Relaxed surfaces of GeTe (Fm-3m)

Miller indices refer to the conventional cell with roughly a = 6.0 Å. A slab's termination, or an adsorbate's site, needn't be the most stable one. Unless it was free, the lattice is the bulk crystal's, which may come from another functional.

A (100) slab (5 Ge and 5 Te atoms), relaxed in r2SCAN with the first 2 atoms held:
10
Lattice="4.2257 0 0 0 4.2257 0 0 0 26.2121" pbc="T T F"
Ge 0 0 13.106
Te 2.113 2.113 13.106
Te 2.113 2.113 7.125
Ge 0 0 7.34
Ge 2.113 2.113 9.971
Te 0 0 10.1
Te 0 0 16.112
Ge 2.113 2.113 16.242
Ge 0 0 18.872
Te 2.113 2.113 19.088

A (210) slab (12 Ge and 12 Te atoms), relaxed in r2SCAN with the first 8 atoms held:
24
Lattice="5.9761 0 0 -2.988 6.6814 0 0 0 28.9592" pbc="T T F"
Te 0 4.009 12.475
Ge 2.988 4.009 12.475
Te 0 0 13.811
Ge 2.988 0 13.811
Ge 0 2.673 15.148
Te 2.988 2.673 15.148
Te 0 5.345 16.484
Ge 2.988 5.345 16.484
Te 0 6.639 7.12
Ge 0 0.072 7.412
Te 0 2.609 8.411
Ge 2.988 2.359 8.479
Ge 0 5.467 9.649
Te 2.988 5.372 9.782
Ge 0 1.404 11.025
Te 2.988 1.347 11.076
Te 0 1.325 17.883
Ge 2.988 1.269 17.934
Te 2.988 3.982 19.177
Ge 0 3.887 19.31
Te 2.988 0.063 20.548
Ge 0 0.314 20.48
Ge 2.988 2.6 21.547
Te 0 2.715 21.839

A (111) slab (10 Ge and 10 Te atoms), relaxed in r2SCAN with the first 10 atoms held:
20
Lattice="4.2257 0 0 0 7.3192 0 0 0 31.5114" pbc="T T F"
Te 0 0 12.305
Te 2.113 3.66 12.305
Ge 2.113 1.22 14.031
Ge 0 4.879 14.031
Te 0 2.44 15.756
Te 2.113 6.099 15.756
Ge 0 0 17.481
Ge 2.113 3.66 17.481
Te 2.113 1.22 19.206
Te 0 4.879 19.206
Ge 0 7.262 7.463
Te 2.113 1.216 8.786
Te 0 4.894 8.788
Ge 2.113 6.032 10.307
Ge 0 2.369 10.838
Ge 0 2.511 20.673
Ge 2.113 6.166 21.204
Te 2.113 3.664 22.725
Te 0 7.305 22.723
Ge 0 4.937 24.048

A (311) slab (18 Ge and 18 Te atoms), relaxed in r2SCAN with the first 18 atoms held:
36
Lattice="7.3192 0 0 2.4397 8.0916 0 0 0 30.4767" pbc="T T F"
Te 3.66 3.31 11.635
Te 4.879 7.356 11.635
Ge 4.879 0.736 12.536
Ge 6.099 4.781 12.536
Te 7.319 2.207 13.436
Te 8.539 6.253 13.436
Ge 2.44 3.678 14.337
Ge 3.66 7.724 14.337
Te 3.66 1.103 15.238
Te 4.879 5.149 15.238
Ge 6.099 2.575 16.139
Ge 7.319 6.62 16.139
Te 0 0 17.04
Te 1.22 4.046 17.04
Ge 2.44 1.471 17.941
Ge 3.66 5.517 17.941
Te 4.879 2.942 18.842
Te 6.099 6.988 18.842
Ge 2.597 8.045 7.434
Te 2.329 1.45 8.02
Te 3.603 5.533 8.054
Ge 5.765 7.123 8.978
Ge 4.948 3.133 9.211
Te 6.111 0.359 9.817
Te 7.285 4.428 9.872
Ge 1.137 1.962 10.575
Ge 2.486 5.969 10.669
Ge 7.273 4.329 19.808
Ge 6.182 0.245 19.902
Te 2.474 5.87 20.605
Te 1.209 1.848 20.659
Ge 4.81 7.166 21.265
Ge 3.994 3.175 21.499
Te 6.156 4.765 22.423
Te 4.99 0.757 22.456
Ge 7.162 2.254 23.043
